Relaxed structures from a DFT study of Ti(N(CH3)2)2(NH3)Cl2 adsorbed on N/Ti-terminated TiN(100)

They can include metastable forms and reference structures, such as a clean host or a free molecule. Learned potentials proposed many of the starting structures, and made any amorphous part.

A slab (C4Cl2H15N63Ti61), relaxed in rev-vdW-DF2 with the first 60 atoms held:
145
Lattice="12.3329 0 0 -5.8037 10.882 0 0 0 25" pbc="T T F"
N 0.01 0 6
Ti 7.627 0.363 6
N 2.912 0.726 6
Ti 10.529 1.088 6
N 5.814 1.451 6
Ti 1.098 1.814 6
N 8.716 2.176 6
Ti 4 2.539 6
N -0.715 2.902 6
Ti 6.902 3.265 6
N 2.186 3.627 6
Ti 9.804 3.99 6
N 5.088 4.353 6
Ti 0.373 4.715 6
N 7.99 5.078 6
Ti 3.275 5.441 6
N -1.441 5.804 6
Ti 6.177 6.167 6
N 1.461 6.529 6
Ti -3.255 6.892 6
N 4.363 7.255 6
Ti -0.353 7.617 6
N 7.265 7.98 6
Ti 2.549 8.343 6
N -2.166 8.706 6
Ti 5.451 9.068 6
N 0.736 9.431 6
Ti -3.98 9.794 6
N 3.637 10.156 6
Ti -1.078 10.519 6
Ti 0.01 0 8.115
N 7.627 0.363 8.115
Ti 2.912 0.726 8.115
N 10.529 1.088 8.115
Ti 5.814 1.451 8.115
N 1.098 1.814 8.115
Ti 8.716 2.176 8.115
N 4 2.539 8.115
Ti -0.715 2.902 8.115
N 6.902 3.265 8.115
Ti 2.186 3.627 8.115
N 9.804 3.99 8.115
Ti 5.088 4.353 8.115
N 0.373 4.715 8.115
Ti 7.99 5.078 8.115
N 3.275 5.441 8.115
Ti -1.441 5.804 8.115
N 6.177 6.167 8.115
Ti 1.461 6.529 8.115
N -3.255 6.892 8.115
Ti 4.363 7.255 8.115
N -0.353 7.617 8.115
Ti 7.265 7.98 8.115
N 2.549 8.343 8.115
Ti -2.166 8.706 8.115
N 5.451 9.068 8.115
Ti 0.736 9.431 8.115
N -3.98 9.794 8.115
Ti 3.637 10.156 8.115
N -1.078 10.519 8.115
N 0.006 0.002 10.241
Ti 7.644 0.39 10.23
N 2.913 0.725 10.241
Ti 10.514 1.121 10.232
N 5.82 1.453 10.242
Ti 1.087 1.82 10.218
Ti 4.007 2.534 10.218
Ti 6.938 3.266 10.232
N 2.183 3.63 10.241
N 5.091 4.351 10.241
Ti 0.337 4.714 10.232
Ti 3.268 5.446 10.218
Ti 6.187 6.16 10.218
N 1.455 6.527 10.242
Ti -3.239 6.859 10.232
N 4.362 7.255 10.241
Ti -0.369 7.59 10.23
N 7.268 7.978 10.241
Ti 2.544 8.346 10.218
N -2.166 8.699 10.242
Ti 5.443 9.072 10.218
N 0.735 9.431 10.249
Ti -3.972 9.79 10.218
N 3.637 10.163 10.242
Ti -1.073 10.516 10.218
N 8.721 2.186 10.264
N -0.722 2.906 10.268
N 7.997 5.074 10.268
N -1.446 5.794 10.264
Ti 9.804 3.99 10.426
Ti 2.915 0.724 12.23
Ti 5.797 1.447 12.235
Ti 2.205 3.627 12.226
Ti 5.07 4.353 12.226
Ti 1.477 6.533 12.235
Ti 4.36 7.257 12.23
Ti 7.256 7.997 12.226
Ti -2.17 8.722 12.235
Ti 0.736 9.431 12.232
Ti 3.641 10.14 12.235
Ti -5.785 10.865 12.226
N 10.539 1.06 12.345
N 1.129 1.795 12.335
N 6.872 3.261 12.345
N 0.402 4.72 12.345
N 6.146 6.185 12.335
N -3.265 6.92 12.345
N 7.615 0.342 12.368
Ti 8.7 2.15 12.433
N 4 2.538 12.392
Ti -0.664 2.871 12.371
Ti 7.939 5.109 12.371
N 3.274 5.442 12.392
Ti -1.425 5.83 12.434
N -0.34 7.638 12.367
N 2.548 8.344 12.391
N 5.45 9.068 12.392
N -3.979 9.794 12.392
N -1.077 10.518 12.391
N 9.804 3.99 12.482
Ti 9.803 3.991 14.5
N 8.662 2.088 14.634
N -1.389 5.893 14.634
H 10.319 0.76 14.815
H 6.71 2.925 14.813
H 0.563 5.055 14.817
H -3.046 7.221 14.814
Cl -0.478 2.759 14.874
Cl 7.75 5.221 14.874
H 6.79 1.135 14.964
H 0.484 6.844 14.969
H -1.43 7.994 14.96
H 2.899 10.871 14.972
C 9.306 0.896 15.202
C 7.307 2.094 15.197
C -0.033 5.886 15.202
C -2.031 7.087 15.196
H 9.365 0.955 16.31
H 7.323 2.165 16.307
H -0.058 5.811 16.31
H -2.082 7.04 16.306
N 9.782 4.013 16.797
H 9.662 4.966 17.149
H 9.002 3.457 17.158
H -1.684 3.633 17.186

A slab (C4Cl2H15N63Ti61), relaxed in rev-vdW-DF2 with the first 60 atoms held:
145
Lattice="12.3329 0 0 -5.8037 10.882 0 0 0 25" pbc="T T F"
N 0.01 0 6
Ti 7.627 0.363 6
N 2.912 0.726 6
Ti 10.529 1.088 6
N 5.814 1.451 6
Ti 1.098 1.814 6
N 8.716 2.176 6
Ti 4 2.539 6
N -0.715 2.902 6
Ti 6.902 3.265 6
N 2.186 3.627 6
Ti 9.804 3.99 6
N 5.088 4.353 6
Ti 0.373 4.715 6
N 7.99 5.078 6
Ti 3.275 5.441 6
N -1.441 5.804 6
Ti 6.177 6.167 6
N 1.461 6.529 6
Ti -3.255 6.892 6
N 4.363 7.255 6
Ti -0.353 7.617 6
N 7.265 7.98 6
Ti 2.549 8.343 6
N -2.166 8.706 6
Ti 5.451 9.068 6
N 0.736 9.431 6
Ti -3.98 9.794 6
N 3.637 10.156 6
Ti -1.078 10.519 6
Ti 0.01 0 8.115
N 7.627 0.363 8.115
Ti 2.912 0.726 8.115
N 10.529 1.088 8.115
Ti 5.814 1.451 8.115
N 1.098 1.814 8.115
Ti 8.716 2.176 8.115
N 4 2.539 8.115
Ti -0.715 2.902 8.115
N 6.902 3.265 8.115
Ti 2.186 3.627 8.115
N 9.804 3.99 8.115
Ti 5.088 4.353 8.115
N 0.373 4.715 8.115
Ti 7.99 5.078 8.115
N 3.275 5.441 8.115
Ti -1.441 5.804 8.115
N 6.177 6.167 8.115
Ti 1.461 6.529 8.115
N -3.255 6.892 8.115
Ti 4.363 7.255 8.115
N -0.353 7.617 8.115
Ti 7.265 7.98 8.115
N 2.549 8.343 8.115
Ti -2.166 8.706 8.115
N 5.451 9.068 8.115
Ti 0.736 9.431 8.115
N -3.98 9.794 8.115
Ti 3.637 10.156 8.115
N -1.078 10.519 8.115
N 0.005 0.002 10.243
Ti 7.629 0.395 10.233
N 2.915 0.73 10.238
Ti 10.509 1.101 10.23
Ti 1.099 1.811 10.218
Ti 4.028 2.556 10.233
N -0.719 2.904 10.245
N 2.189 3.626 10.242
Ti 9.771 3.974 10.231
Ti 0.371 4.716 10.22
Ti 3.296 5.429 10.23
N -1.444 5.797 10.243
Ti 6.178 6.13 10.231
N 1.465 6.526 10.243
Ti -3.267 6.872 10.222
N 4.366 7.252 10.245
Ti -0.356 7.619 10.213
N 7.261 7.974 10.243
Ti 2.547 8.342 10.218
N -2.168 8.703 10.246
Ti 5.452 9.067 10.22
N 0.738 9.436 10.238
Ti -3.977 9.792 10.213
N 3.635 10.158 10.242
Ti -1.071 10.531 10.225
N 5.821 1.463 10.258
N 8.711 2.18 10.26
N 5.093 4.35 10.26
N 7.987 5.073 10.262
Ti 6.909 3.277 10.4
Ti 2.883 0.719 12.221
Ti -0.701 2.903 12.237
Ti 2.173 3.626 12.234
Ti -1.424 5.81 12.23
Ti 1.46 6.525 12.233
Ti 4.357 7.268 12.237
Ti 7.262 7.998 12.23
Ti -2.168 8.702 12.23
Ti 0.744 9.402 12.221
Ti 3.643 10.144 12.233
Ti -5.797 10.88 12.233
N 7.627 0.334 12.348
Ti 5.798 1.423 12.306
N 3.975 2.524 12.348
N 9.832 3.996 12.343
N 6.168 6.194 12.343
N -3.236 6.923 12.332
N 10.551 1.073 12.369
N 1.098 1.809 12.391
Ti 8.755 2.157 12.426
Ti 5.052 4.376 12.427
N 0.373 4.715 12.39
Ti 8.01 5.114 12.378
N 3.251 5.452 12.369
N -0.353 7.616 12.386
N 2.546 8.341 12.391
N 5.451 9.068 12.39
N -3.981 9.793 12.386
N -1.084 10.509 12.398
N 6.901 3.262 12.492
H 5.208 0.439 14.328
Ti 6.906 3.271 14.534
N 8.774 2.081 14.596
N 4.972 4.346 14.598
H 7.99 0.098 14.695
H 3.606 2.708 14.702
N 5.682 1.216 14.828
H 10.101 3.734 14.827
Cl 8.113 5.297 14.836
H 5.789 6.303 14.827
H 9.727 0.232 15.042
H 2.891 4.296 15.041
H 10.846 2.118 15.067
H 4.014 6.182 15.077
C 8.743 0.734 15.179
C 9.934 2.733 15.232
C 3.803 3.675 15.181
C 4.992 5.676 15.236
H 6.381 0.793 15.448
H 4.991 1.634 15.46
H 8.553 0.777 16.269
H 9.784 2.821 16.325
H 3.931 3.533 16.273
H 5.148 5.585 16.327
Cl 6.759 3.022 16.918
